Relaxed crystal structures

RbSr2Br5 (I4/mcm), relaxed in r2SCAN+rVV10:
{"group": "I4/mcm", "cell": {"a": 8.503, "c": 14.2}, "sites": [["Rb", "4a", 0, 0, 0.25], ["Sr", "8h", 0.1577, 0.6577, 0], ["Br", "4c", 0, 0, 0], ["Br", "16l", 0.1476, 0.6476, 0.3648]]}

Cs2LaBr5 (P21/m), relaxed in r2SCAN+rVV10:
{"group": "P2_1/m", "cell": {"a": 9.252, "b": 9.585, "c": 8.66, "beta": 120.4}, "sites": [["La", "2e", 0.0145, 0.25, 0.0786], ["Cs", "4f", 0.3067, 0.4976, 0.7237], ["Br", "2e", 0.0209, 0.25, 0.4295], ["Br", "2e", 0.6498, 0.25, 0.9364], ["Br", "2e", 0.3471, 0.25, 0.1143], ["Br", "4f", 0.0882, 0.5493, 0.231]]}

Cs2AcBr5 (P21/m), relaxed in r2SCAN+rVV10:
{"group": "P2_1/m", "cell": {"a": 9.402, "b": 9.785, "c": 8.802, "beta": 121.92}, "sites": [["Ac", "2e", 0.0171, 0.25, 0.0794], ["Cs", "4f", 0.3034, 0.4989, 0.7284], ["Br", "2e", 0.0224, 0.25, 0.435], ["Br", "2e", 0.6425, 0.25, 0.929], ["Br", "2e", 0.3534, 0.25, 0.1096], ["Br", "4f", 0.0956, 0.5482, 0.239]]}

RbYb2Br5 (I4/mcm), relaxed in r2SCAN+rVV10:
{"group": "I4/mcm", "cell": {"a": 8.114, "c": 14.235}, "sites": [["Rb", "4a", 0, 0, 0.25], ["Yb", "8h", 0.1562, 0.6562, 0], ["Br", "4c", 0, 0, 0], ["Br", "16l", 0.1491, 0.6491, 0.3698]]}
